Relaxed surfaces of LiNbS2 (P63/mmc)

Miller indices refer to the conventional cell with roughly a = 3.4 Å, c = 12.9 Å. A slab's termination, or an adsorbate's site, needn't be the most stable one. Unless it was free, the lattice is the bulk crystal's, which may come from another functional.

A (0001) slab (4 Li, 4 Nb and 8 S atoms), relaxed in r2SCAN:
16
Lattice="3.3707 0 0 0 5.8382 0 0 0 27.6715" pbc="T T F"
Li 0 0.015 7.799
S 0 1.956 9.033
S 1.685 4.854 9.041
Nb 0 0.017 10.625
Nb 1.685 2.901 10.597
S 0 1.952 12.187
S 1.685 4.858 12.18
Li 1.685 2.929 13.841
Li 0 5.828 13.83
S 1.685 0.967 15.484
S 0 3.899 15.492
Nb 1.685 2.902 17.047
Nb 0 0.018 17.074
S 1.685 0.963 18.638
S 0 3.903 18.631
Li 1.685 2.904 19.873

A (0001) slab (2 Li, 2 Nb and 4 S atoms), relaxed in r2SCAN with the first 4 atoms held:
8
Lattice="3.3707 0 0 -1.6853 2.9191 0 0 0 26.0205" pbc="T T F"
S 1.685 0.973 10.534
Li 0 0 12.185
S 0 1.946 13.836
Nb 0 0 15.408
S 1.685 0.973 7.435
Nb 0 0 8.948
S 0 1.946 17.014
Li 0 0 18.455
